Relaxed point defects in Cu2TiTe3 (C2/m)

Each is one defect in a periodic cell, named by the atoms that it adds and removes. Nearby atoms may have rearranged, and its site needn't be the most stable one. Unless it was free, the lattice is the bulk crystal's, which may come from another functional.

Ti in place of one Te atom (Cu16Te23Ti9, charge +2, atomic moments summing to 1.7 μB), loosely relaxed in r2SCAN:
48
Lattice="-0.849 -8.0052 7.1291 0.849 -8.0052 -7.1291 9.992 -6.0039 -0.1565" pbc="T T T"
Ti 3.75 -9.95 -6.756
Te 8.949 -13.947 -6.003
Cu 1.614 -7.933 -6.034
Te 5.649 -11.969 -5.612
Te 2.209 -9.917 -4.522
Cu 4.771 -9.966 -4.137
Cu 6.111 -11.966 -3.065
Cu 6.101 -7.974 -3.105
Te 8.546 -15.94 -2.727
Te 8.678 -11.94 -2.672
Te 8.632 -7.961 -2.655
Ti 1.232 -9.535 -1.827
Te 5.204 -13.958 -1.592
Te 5.215 -9.948 -1.586
Te 5.173 -5.997 -1.61
Te 1.902 -12.165 -1.346
Cu 9.239 -17.909 -1.248
Cu 9.283 -13.952 -1.244
Cu 9.215 -9.945 -1.166
Te 1.881 -3.936 -1.232
Ti 7.158 -11.987 -0.491
Ti 7.127 -7.965 -0.481
Ti 7.087 -15.946 -0.441
Ti 2.93 -14.056 0.422
Ti 3.001 -10.114 0.354
Ti 3.055 -5.804 0.394
Cu 1.257 -8.055 0.456
Te 8.228 -13.984 1.042
Cu 0.818 -11.942 1
Te 8.172 -17.974 1.084
Te 8.145 -9.977 1.131
Cu 0.805 -3.953 1.097
Te 4.755 -7.989 1.405
Te 4.818 -16.005 1.47
Te 4.839 -12.029 1.474
Te 1.339 -6.124 2.345
Te 1.388 -9.889 2.411
Te 1.376 -13.926 2.553
Cu 3.918 -14 2.979
Cu 3.909 -10.017 2.975
Cu 3.85 -5.968 2.99
Cu 5.219 -11.989 4.043
Cu 5.085 -7.962 4.01
Te 7.769 -11.971 4.468
Te 4.34 -9.966 5.533
Te 1.005 -7.997 5.917
Cu 8.338 -13.962 5.96
Ti 6.253 -11.952 6.619

Ti in place of one Te atom (Cu16Te23Ti9, charge +4), relaxed in r2SCAN:
48
Lattice="-0.849 -8.0052 7.1291 0.849 -8.0052 -7.1291 9.992 -6.0039 -0.1565" pbc="T T T"
Ti 3.795 -10.125 -6.768
Te 9.265 -14.132 -6.361
Cu 1.89 -8.034 -6.021
Te 5.705 -12.084 -5.644
Te 2.373 -9.999 -4.515
Cu 4.92 -10.049 -4.168
Cu 4.743 -13.983 -4.059
Cu 6.148 -12.062 -3.097
Cu 6.085 -16.025 -3.014
Cu 6.472 -8.008 -2.861
Te 8.665 -16.01 -2.665
Te 8.65 -11.819 -2.666
Cu 8.315 -9.314 -1.821
Te 5.17 -9.997 -1.587
Te 5.166 -5.993 -1.562
Te 5.267 -13.997 -1.511
Cu 9.273 -18.092 -1.278
Cu 9.275 -13.924 -1.252
Te 1.895 -12.009 -1.194
Te 1.884 -8.004 -1.17
Te 1.826 -4.003 -1.177
Ti 7.121 -16.034 -0.549
Ti 7.056 -11.855 -0.534
Ti 6.732 -7.98 -0.177
Ti 2.945 -13.986 0.381
Ti 2.839 -5.961 0.426
Ti 2.847 -10.021 0.456
Te 8.307 -9.885 0.842
Te 8.249 -18.149 1.091
Te 8.187 -13.883 1.073
Cu 0.881 -12.031 1.122
Cu 0.824 -7.958 1.129
Cu 0.892 -3.977 1.153
Te 4.805 -11.972 1.511
Te 4.67 -8.032 1.643
Te 5.057 -16.006 1.721
Ti 7.672 -16.007 2.604
Te 1.465 -14.032 2.591
Te 1.273 -9.997 2.626
Te 1.37 -5.971 2.639
Cu 3.998 -13.994 2.998
Cu 3.823 -10.061 3.086
Cu 5.297 -11.965 4.042
Te 7.813 -12.218 4.447
Cu 7.507 -14.732 5.249
Te 4.416 -10.018 5.628
Te 1.203 -8.032 5.96
Ti 6.223 -12.177 6.602

Ti in place of one Te atom (Cu16Te23Ti9, charge +6), relaxed in r2SCAN:
48
Lattice="-0.849 -8.0052 7.1291 0.849 -8.0052 -7.1291 9.992 -6.0039 -0.1565" pbc="T T T"
Ti 3.771 -9.931 -6.743
Te 8.852 -14.017 -6.072
Cu 1.572 -7.982 -6.056
Te 5.714 -11.886 -5.519
Te 2.159 -9.966 -4.502
Te 2.178 -6.028 -4.471
Cu 4.752 -13.946 -4.064
Cu 4.7 -9.935 -4.097
Ti 10.254 -14.019 -3.826
Cu 6.088 -15.964 -3.085
Cu 6.089 -7.998 -3.093
Cu 6.143 -11.98 -2.981
Te 8.69 -16.095 -2.709
Te 8.736 -11.955 -2.681
Te 8.609 -8.009 -2.671
Te 5.179 -10 -1.572
Te 5.166 -6.035 -1.552
Te 5.203 -14.011 -1.54
Cu 8.894 -14.032 -1.318
Te 1.881 -12.097 -1.227
Cu 9.247 -9.965 -1.167
Te 1.909 -3.892 -1.231
Cu 9.239 -18.059 -1.142
Ti 7.064 -8.14 -0.535
Ti 7.089 -16.004 -0.399
Ti 7.072 -12.072 -0.372
Ti 2.91 -14.082 0.378
Ti 3.127 -10.374 0.464
Ti 3.145 -5.618 0.476
Te 8.153 -17.989 1.148
Te 8.199 -14.032 1.077
Cu 0.81 -12.068 1.086
Te 8.13 -10.042 1.121
Cu 0.786 -3.931 1.056
Cu 2.215 -7.994 1.281
Te 4.798 -16.015 1.493
Te 4.775 -7.983 1.462
Te 4.877 -12.123 1.592
Te 1.396 -10.025 2.476
Te 1.376 -5.968 2.462
Cu 3.882 -14.067 3.034
Cu 3.929 -10.022 3.026
Cu 5.194 -12.035 4.135
Te 7.731 -12.01 4.495
Te 4.341 -9.94 5.555
Cu 8.325 -14.015 5.918
Te 0.957 -8.003 5.925
Ti 6.181 -11.878 6.636

Ti in place of one Te atom (Cu16Te23Ti9, charge -2, atomic moments summing to 3.3 μB), loosely relaxed in r2SCAN:
48
Lattice="-0.849 -8.0052 7.1291 0.849 -8.0052 -7.1291 9.992 -6.0039 -0.1565" pbc="T T T"
Te 9.042 -14.069 -6.003
Cu 1.735 -7.997 -5.986
Te 5.654 -12.091 -5.638
Te 2.289 -10.035 -4.564
Cu 4.878 -9.824 -4.369
Cu 4.742 -14.051 -4.084
Cu 6.1 -7.991 -3.366
Cu 6.101 -16.017 -3.121
Cu 6.072 -11.979 -3.122
Te 8.649 -16.029 -2.74
Te 8.595 -12.027 -2.675
Te 8.631 -7.997 -2.684
Te 5.2 -9.966 -1.695
Te 5.205 -6.038 -1.665
Te 5.228 -14.037 -1.485
Te 1.82 -11.895 -1.261
Te 1.809 -4.088 -1.259
Cu 9.185 -18.039 -1.206
Cu 9.176 -14.024 -1.202
Cu 9.169 -10.013 -1.204
Te 1.816 -8.01 -1.221
Ti 7.178 -16.027 -0.571
Ti 7.048 -11.907 -0.515
Ti 7.077 -7.995 -0.532
Ti 2.843 -13.778 0.398
Ti 2.896 -9.963 0.401
Ti 2.907 -6.04 0.381
Ti 2.915 -2.259 0.379
Ti 4.547 -15.984 0.809
Te 8.059 -18.019 1.081
Te 8.045 -14.03 1.088
Cu 0.713 -11.953 1.071
Te 8.13 -9.99 1.119
Cu 0.73 -7.99 1.078
Cu 0.756 -4.017 1.07
Te 4.768 -11.958 1.484
Te 4.798 -8.03 1.474
Te 1.38 -13.945 2.577
Te 1.356 -9.968 2.561
Te 1.36 -6.006 2.56
Cu 3.982 -14.177 2.798
Cu 3.893 -10.006 3.061
Cu 5.259 -12.07 4.014
Te 7.815 -12.074 4.48
Te 4.396 -9.994 5.65
Cu 8.464 -14.052 5.981
Te 1.207 -8.012 6.043
Ti 6.251 -12.144 6.64

Ti in place of one Te atom (Cu16Te23Ti9, charge +1, atomic moments summing to 0.8 μB), loosely relaxed in r2SCAN:
48
Lattice="-0.849 -8.0052 7.1291 0.849 -8.0052 -7.1291 9.992 -6.0039 -0.1565" pbc="T T T"
Ti 3.753 -9.946 -6.821
Cu 1.611 -7.944 -6.102
Te 8.953 -13.977 -6.005
Te 5.644 -11.995 -5.639
Te 2.201 -9.956 -4.625
Cu 4.763 -9.989 -4.182
Cu 5.995 -15.957 -3.11
Cu 6.092 -11.959 -3.067
Cu 6.087 -7.984 -3.128
Te 8.638 -15.944 -2.668
Te 8.659 -11.975 -2.661
Te 8.619 -7.966 -2.667
Ti 1.465 -9.296 -1.964
Te 5.215 -13.961 -1.583
Te 5.155 -9.936 -1.608
Te 5.174 -6.017 -1.606
Te 1.797 -12.008 -1.304
Te 1.879 -3.96 -1.27
Cu 9.165 -17.951 -1.175
Cu 9.338 -13.928 -1.176
Cu 9.201 -9.954 -1.188
Ti 7.139 -12.007 -0.485
Ti 7.106 -7.963 -0.5
Ti 7.117 -15.964 -0.416
Ti 2.942 -13.944 0.371
Ti 3.027 -10.172 0.45
Ti 3.006 -5.876 0.379
Cu 1.356 -8.04 0.502
Cu 0.8 -4.006 1.036
Te 8.126 -17.99 1.138
Te 8.216 -13.974 1.066
Cu 0.785 -11.968 1.057
Te 8.129 -9.984 1.11
Te 4.8 -16.005 1.443
Te 4.75 -7.993 1.426
Te 4.843 -12.016 1.51
Te 1.341 -6.112 2.384
Te 1.371 -13.971 2.542
Te 1.363 -9.899 2.456
Cu 3.915 -14.01 2.971
Cu 3.905 -10.008 3.001
Cu 3.862 -5.979 2.985
Cu 5.206 -11.998 4.079
Te 7.741 -11.976 4.475
Te 4.353 -9.959 5.545
Te 1.01 -7.964 5.877
Cu 8.336 -13.956 5.952
Ti 6.235 -11.983 6.646

Ti in place of one Te atom (Cu16Te23Ti9, charge +3, atomic moments summing to 0.8 μB), loosely relaxed in r2SCAN:
48
Lattice="-0.849 -8.0052 7.1291 0.849 -8.0052 -7.1291 9.992 -6.0039 -0.1565" pbc="T T T"
Ti 3.815 -10.101 -6.741
Cu 1.876 -8.032 -6.013
Te 5.714 -12.091 -5.635
Te 2.369 -9.995 -4.503
Cu 4.92 -10.039 -4.152
Cu 4.744 -13.989 -4.06
Cu 6.15 -12.06 -3.097
Cu 6.084 -16.021 -3.019
Cu 6.416 -7.992 -2.875
Te 8.658 -16.014 -2.666
Te 8.656 -11.822 -2.675
Cu 8.332 -9.301 -1.851
Te 5.182 -9.999 -1.577
Te 5.268 -13.988 -1.521
Te 5.179 -5.989 -1.549
Cu 9.266 -18.102 -1.281
Cu 9.278 -13.926 -1.248
Te 1.888 -12.012 -1.201
Te 1.893 -8.001 -1.172
Te 1.843 -3.992 -1.162
Ti 7.109 -16.024 -0.542
Ti 7.076 -11.877 -0.528
Ti 6.745 -7.986 -0.202
Ti 2.947 -13.993 0.389
Ti 2.851 -5.971 0.433
Ti 2.84 -10.025 0.46
Te 8.322 -9.877 0.811
Te 8.405 -6.127 0.757
Te 8.226 -18.151 1.073
Te 8.186 -13.904 1.074
Cu 0.849 -12.041 1.103
Cu 0.818 -7.953 1.121
Cu 0.909 -3.961 1.162
Te 4.808 -11.966 1.515
Te 4.69 -8.037 1.63
Te 5.015 -16.011 1.665
Te 1.464 -14.024 2.589
Te 1.262 -10 2.613
Te 1.368 -5.969 2.637
Ti 7.703 -16.024 2.736
Cu 4.009 -14.008 3.008
Cu 3.819 -10.055 3.091
Cu 5.29 -11.96 4.042
Te 7.809 -12.215 4.431
Cu 7.536 -14.744 5.243
Te 4.415 -10.016 5.624
Te 1.172 -8.036 5.962
Ti 6.236 -12.17 6.599

Ti in place of one Te atom (Cu16Te23Ti9, charge -1, atomic moments summing to 2.4 μB), loosely relaxed in r2SCAN:
48
Lattice="-0.849 -8.0052 7.1291 0.849 -8.0052 -7.1291 9.992 -6.0039 -0.1565" pbc="T T T"
Te 9.005 -14.048 -6.012
Cu 1.723 -7.989 -6.005
Te 5.657 -12.08 -5.631
Te 2.273 -10.023 -4.576
Cu 4.873 -9.769 -4.383
Cu 4.748 -14.042 -4.093
Cu 6.095 -7.994 -3.283
Cu 6.114 -16.017 -3.129
Cu 6.072 -11.962 -3.111
Te 8.664 -16.029 -2.734
Te 8.594 -12.036 -2.673
Te 8.63 -8.01 -2.669
Te 5.212 -9.957 -1.674
Te 5.218 -6.028 -1.649
Te 5.231 -14.033 -1.497
Te 1.817 -11.875 -1.273
Te 1.802 -4.106 -1.259
Cu 9.193 -18.037 -1.202
Cu 9.186 -14.023 -1.2
Cu 9.16 -10.03 -1.189
Te 1.822 -8.008 -1.221
Ti 7.176 -16.019 -0.581
Ti 7.092 -11.98 -0.499
Ti 7.108 -8.008 -0.521
Ti 2.829 -13.761 0.386
Ti 2.906 -9.958 0.393
Ti 2.9 -6.043 0.388
Ti 2.906 -2.264 0.378
Ti 4.493 -15.983 0.747
Te 8.068 -18.005 1.094
Te 8.067 -14.037 1.105
Cu 0.723 -11.948 1.066
Te 8.105 -10.01 1.126
Cu 0.744 -7.991 1.082
Cu 0.745 -4.024 1.077
Te 4.783 -11.99 1.486
Te 4.804 -8.026 1.475
Te 1.369 -13.949 2.568
Te 1.364 -9.972 2.559
Te 1.36 -6.006 2.566
Cu 3.962 -14.246 2.784
Cu 3.903 -10.014 3.04
Cu 5.264 -12.078 4.014
Te 7.811 -12.066 4.484
Te 4.392 -9.987 5.631
Cu 8.439 -14.049 5.984
Te 1.197 -8.016 6.019
Ti 6.275 -12.083 6.644

Ti in place of one Te atom (Cu16Te23Ti9, charge -3, atomic moments summing to 2.5 μB), loosely relaxed in r2SCAN:
48
Lattice="-0.849 -8.0052 7.1291 0.849 -8.0052 -7.1291 9.992 -6.0039 -0.1565" pbc="T T T"
Te 9.057 -14.067 -5.998
Cu 1.762 -7.996 -6.01
Te 5.645 -12.095 -5.633
Te 2.291 -10.026 -4.568
Cu 4.887 -9.786 -4.393
Cu 4.742 -14.049 -4.066
Cu 6.131 -7.978 -3.392
Cu 6.109 -16.014 -3.111
Cu 6.071 -11.973 -3.118
Te 8.652 -16.027 -2.737
Te 8.596 -12.039 -2.677
Te 8.648 -8 -2.687
Te 5.222 -9.963 -1.692
Te 5.19 -6.045 -1.671
Te 5.227 -14.03 -1.468
Te 1.82 -11.894 -1.268
Te 1.808 -4.117 -1.258
Cu 9.186 -18.029 -1.206
Cu 9.181 -14.03 -1.19
Cu 9.168 -10.025 -1.202
Te 1.825 -8.014 -1.209
Ti 7.136 -16.016 -0.529
Ti 7.063 -11.928 -0.514
Ti 7.073 -7.952 -0.545
Ti 2.849 -13.779 0.391
Ti 2.917 -10.001 0.408
Ti 2.909 -6.047 0.396
Ti 2.916 -2.257 0.373
Ti 4.452 -15.956 0.718
Te 8.081 -18.032 1.094
Te 8.062 -14.005 1.117
Cu 0.717 -11.957 1.069
Te 8.117 -9.998 1.108
Cu 0.736 -7.993 1.086
Cu 0.746 -4.023 1.071
Te 4.776 -11.962 1.492
Te 4.794 -8.026 1.485
Te 1.374 -13.957 2.578
Te 1.363 -9.977 2.562
Te 1.364 -6.006 2.565
Cu 3.967 -14.2 2.793
Cu 3.894 -10.002 3.085
Cu 5.252 -12.073 4.02
Te 7.803 -12.064 4.478
Te 4.392 -9.987 5.664
Cu 8.463 -14.042 5.976
Te 1.196 -8.014 5.995
Ti 6.244 -12.156 6.649

Ti in place of one Cu atom (Cu15Te24Ti9, charge +3), loosely relaxed in r2SCAN:
48
Lattice="-0.849 -8.0052 7.1291 0.849 -8.0052 -7.1291 9.992 -6.0039 -0.1565" pbc="T T T"
Ti 3.897 -10.185 -6.792
Te 8.857 -14.047 -6.067
Ti 1.498 -7.947 -5.819
Te 5.634 -12.065 -5.681
Te 2.28 -10.085 -4.557
Cu 4.839 -10.017 -4.188
Cu 6.09 -8.009 -3.161
Cu 6.09 -16.008 -3.15
Cu 6.079 -12.027 -3.123
Te 8.62 -16.038 -2.697
Te 8.614 -12.041 -2.693
Te 8.616 -8.024 -2.707
Te 5.196 -14.026 -1.653
Te 5.193 -10.01 -1.627
Te 5.208 -6.004 -1.615
Te 1.872 -11.971 -1.273
Te 1.836 -8.001 -1.264
Te 1.852 -4.016 -1.288
Cu 9.197 -18.03 -1.213
Cu 9.181 -14.033 -1.21
Cu 9.194 -10.021 -1.228
Ti 7.052 -8.116 -0.584
Ti 7.14 -16.004 -0.517
Ti 7.102 -12.038 -0.533
Ti 3.099 -13.798 0.306
Ti 2.849 -6.037 0.349
Ti 2.856 -9.957 0.371
Cu 0.774 -11.946 1.025
Cu 0.753 -7.972 1.04
Cu 0.757 -4.014 1.016
Te 8.129 -18.022 1.106
Te 8.108 -14.017 1.101
Te 8.116 -10.04 1.081
Te 4.839 -16.03 1.398
Te 4.772 -8.027 1.428
Te 4.805 -11.957 1.47
Te 1.349 -9.953 2.534
Te 1.353 -5.991 2.532
Te 1.475 -13.863 2.585
Cu 4.025 -14.015 2.933
Cu 3.898 -6.042 2.939
Cu 3.889 -9.99 2.966
Cu 5.223 -11.989 4.018
Te 7.759 -12.014 4.423
Te 4.348 -9.976 5.498
Cu 8.296 -14.02 5.906
Te 0.911 -8.002 6.087
Ti 6.24 -11.926 6.568

One interstitial Cu atom (Cu41Te60Ti20, charge +1), relaxed in r2SCAN:
121
Lattice="-1.698 0 14.2582 9.143 -10.0065 6.9726 9.143 10.0065 6.9726" pbc="T T T"
Cu 0.772 -0.001 1.058
Cu 5.223 -3.999 3.995
Cu 5.223 0.004 4
Cu 5.222 4.006 3.998
Te 4.367 -1.997 5.535
Te 4.366 2.006 5.536
Te 1.023 0.012 5.881
Ti 6.278 -4 6.584
Ti 6.277 0.002 6.585
Ti 6.275 4.002 6.583
Ti 2.044 -1.96 7.513
Ti 2.026 2.017 7.501
Cu 9.912 -6.005 8.03
Cu 9.917 -2.002 8.031
Cu 9.921 2.001 8.027
Cu 9.921 6.002 8.027
Te 7.281 -6.006 8.199
Te 7.285 -1.999 8.201
Cu -0.059 0.019 8.176
Te 7.29 2.004 8.197
Te 7.29 5.998 8.195
Te 3.942 -3.988 8.547
Te 3.94 0.009 8.556
Te 3.928 4.005 8.553
Te 10.506 -8.004 9.524
Te 10.503 -4.002 9.524
Te 10.512 0.002 9.522
Te 10.512 4.004 9.521
Te 10.513 8.005 9.521
Cu 3.086 -1.997 10.089
Cu 3.067 2 10.085
Cu 14.366 -2.001 10.972
Cu 14.365 2.002 10.968
Cu 4.383 -3.993 11.126
Cu 4.379 0.006 11.123
Cu 4.322 4.013 11.131
Te 6.931 -8.007 11.532
Te 6.929 -4.001 11.533
Te 6.934 0.012 11.547
Te 6.879 4.003 11.528
Te 6.937 7.995 11.55
Te 13.506 -4.002 12.509
Te 13.508 -0.001 12.507
Te 13.518 4.006 12.507
Te 3.514 -2.001 12.66
Te 3.497 1.994 12.661
Te 10.16 -6.002 12.852
Te 10.161 -2 12.854
Te 10.181 1.983 12.863
Te 10.182 6.032 12.859
Cu 7.526 -6.002 13.019
Cu 7.525 -1.999 13.023
Te 0.16 -0.001 13.019
Cu 7.534 2.013 13.035
Cu 7.534 5.994 13.038
Ti 15.419 -2.008 13.556
Ti 15.42 1.994 13.556
Ti 5.429 -4.011 13.71
Ti 5.401 -0.036 13.695
Ti 5.35 4.001 13.715
Ti 11.16 -4.004 14.47
Ti 11.189 -0.03 14.485
Cu 7.982 4.002 14.539
Ti 11.195 4.008 14.457
Ti 1.174 -1.995 14.636
Ti 1.161 2.004 14.632
Cu 9.072 -6.004 15.146
Cu 9.07 -2.008 15.147
Te 16.426 -0.005 15.173
Cu 9.128 1.931 15.188
Cu 9.129 6.076 15.186
Te 6.442 -6.004 15.323
Te 6.436 -2.006 15.324
Te 6.396 1.97 15.36
Te 6.396 6.033 15.361
Te 13.082 -2.011 15.525
Te 13.085 1.988 15.521
Te 3.08 -4.003 15.681
Te 3.079 0.002 15.686
Te 3.059 4.002 15.685
Te 9.664 -7.992 16.648
Te 9.657 -4.004 16.644
Te 9.681 -0.04 16.67
Te 9.716 4.006 16.682
Te 9.677 8.052 16.67
Cu 12.311 4.003 17.035
Cu 12.202 -3.998 17.055
Cu 12.236 -0.013 17.059
Cu 2.222 -2.003 17.219
Cu 2.215 1.999 17.224
Cu 13.524 -2.003 18.095
Cu 13.527 1.997 18.099
Te 6.074 -8.007 18.665
Te 6.074 -4.002 18.665
Te 6.076 -0.002 18.668
Te 6.077 4.003 18.667
Te 6.076 8.007 18.667
Te 12.637 -3.987 19.633
Te 12.659 0.005 19.633
Te 12.662 4.005 19.626
Te 9.298 -5.998 19.989
Te 9.306 -1.997 19.992
Cu 16.675 0.003 19.997
Te 9.312 2.005 19.991
Te 9.313 6.011 19.992
Cu 6.666 -6.002 20.155
Cu 6.674 -2.001 20.158
Cu 6.679 2.003 20.154
Cu 6.679 6.007 20.153
Ti 14.547 -1.965 20.668
Ti 14.575 2.004 20.683
Ti 10.303 -4 21.607
Ti 10.315 0.004 21.607
Ti 10.32 4.007 21.607
Te 15.586 0.004 22.296
Te 12.224 -2.005 22.659
Te 12.224 2.002 22.653
Cu 11.356 -4.001 24.196
Cu 11.364 -0.001 24.191
Cu 11.364 4.002 24.193
Cu 15.814 0.003 27.132

One Cu vacancy (Cu39Te60Ti20, charge -1), relaxed in r2SCAN:
119
Lattice="-1.698 0 14.2582 9.143 -10.0065 6.9726 9.143 10.0065 6.9726" pbc="T T T"
Cu 0.765 0 1.069
Cu 5.205 -3.954 4.011
Cu 5.202 3.961 4.012
Te 4.359 -1.958 5.538
Te 4.365 1.959 5.542
Te 1.028 0.003 5.892
Ti 6.257 -3.969 6.585
Ti 6.246 -0.012 6.559
Ti 6.253 3.961 6.584
Ti 2.052 -2 7.505
Ti 2.051 2.01 7.502
Cu 9.915 -6.002 8.042
Cu 9.922 -2.002 8.038
Cu 9.905 2.004 8.039
Cu 9.907 6.005 8.045
Te 7.276 -5.99 8.2
Te 7.287 -1.997 8.2
Cu -0.057 0.002 8.188
Te 7.273 1.988 8.204
Te 7.272 5.985 8.202
Te 3.941 -4.008 8.57
Te 3.935 -0.001 8.57
Te 3.936 4.009 8.569
Te 10.511 -8.003 9.533
Te 10.519 -4.001 9.529
Te 10.514 0.003 9.528
Te 10.514 4.006 9.53
Te 10.515 8.011 9.535
Cu 3.078 -2.005 10.095
Cu 3.079 2.004 10.094
Cu 14.36 -2.004 10.98
Cu 14.359 2.012 10.983
Cu 4.371 -4.001 11.143
Cu 4.361 0.004 11.144
Cu 4.371 4.007 11.142
Te 6.928 -8.006 11.55
Te 6.928 8.004 11.549
Te 6.922 -3.999 11.554
Te 6.911 -0.001 11.563
Te 6.923 3.999 11.551
Te 13.504 -4.017 12.508
Te 13.507 0.004 12.515
Te 13.503 4.022 12.511
Te 3.509 -2 12.67
Te 3.509 2.007 12.668
Te 10.169 -5.998 12.863
Te 10.149 -1.995 12.877
Te 10.151 2.008 12.877
Te 10.173 6.009 12.863
Cu 7.529 -6.001 13.037
Te 0.153 0.002 13.025
Cu 7.512 2.003 13.05
Cu 7.531 6.004 13.036
Cu 7.511 -1.999 13.052
Ti 15.411 -2.02 13.564
Ti 15.415 2.012 13.567
Ti 5.417 -3.999 13.727
Ti 5.39 0 13.732
Ti 5.421 3.995 13.726
Ti 11.17 -3.999 14.486
Ti 11.161 0.006 14.489
Ti 11.172 4.013 14.487
Ti 1.192 -1.957 14.66
Ti 1.192 1.962 14.661
Cu 9.078 -6.003 15.157
Cu 9.061 -2 15.175
Te 16.419 -0.005 15.175
Cu 9.063 2.004 15.174
Cu 9.081 6.007 15.158
Te 6.441 -6.002 15.334
Te 6.423 -2 15.347
Te 6.425 1.997 15.346
Te 6.442 6.002 15.332
Te 13.07 -2 15.537
Te 13.071 1.999 15.537
Te 3.074 -3.992 15.693
Te 3.074 0.003 15.716
Te 3.08 3.988 15.692
Te 9.674 -7.999 16.646
Te 9.674 8.008 16.648
Te 9.665 -4.002 16.656
Te 9.66 0.005 16.664
Te 9.667 4.01 16.658
Cu 12.217 -4.003 17.075
Cu 12.213 0 17.074
Cu 12.219 4.003 17.074
Cu 2.229 -1.973 17.236
Cu 2.22 1.977 17.241
Cu 13.518 -1.997 18.11
Cu 13.518 2.005 18.11
Te 6.072 -8.003 18.678
Te 6.072 -4.001 18.68
Te 5.983 -0.017 18.675
Te 6.066 3.982 18.68
Te 6.071 7.993 18.678
Te 12.663 -3.996 19.649
Te 12.664 0.004 19.647
Te 12.657 4.003 19.647
Te 9.317 -6.017 20.011
Te 9.312 -1.994 20.001
Cu 16.677 0.002 20.011
Te 9.293 2.005 20.003
Te 9.309 6.024 20.014
Cu 6.679 -6.002 20.166
Cu 6.681 -1.988 20.157
Cu 6.647 1.957 20.156
Cu 6.663 5.989 20.165
Ti 14.574 -2.002 20.697
Ti 14.572 2.002 20.697
Ti 10.318 -4.005 21.61
Ti 10.317 0.01 21.613
Ti 10.31 4.016 21.611
Te 15.588 0.002 22.306
Te 12.225 -2.003 22.665
Te 12.223 2.004 22.666
Cu 11.377 -4.023 24.195
Cu 11.368 0 24.201
Cu 11.37 4.015 24.198
Cu 15.804 -0.003 27.137
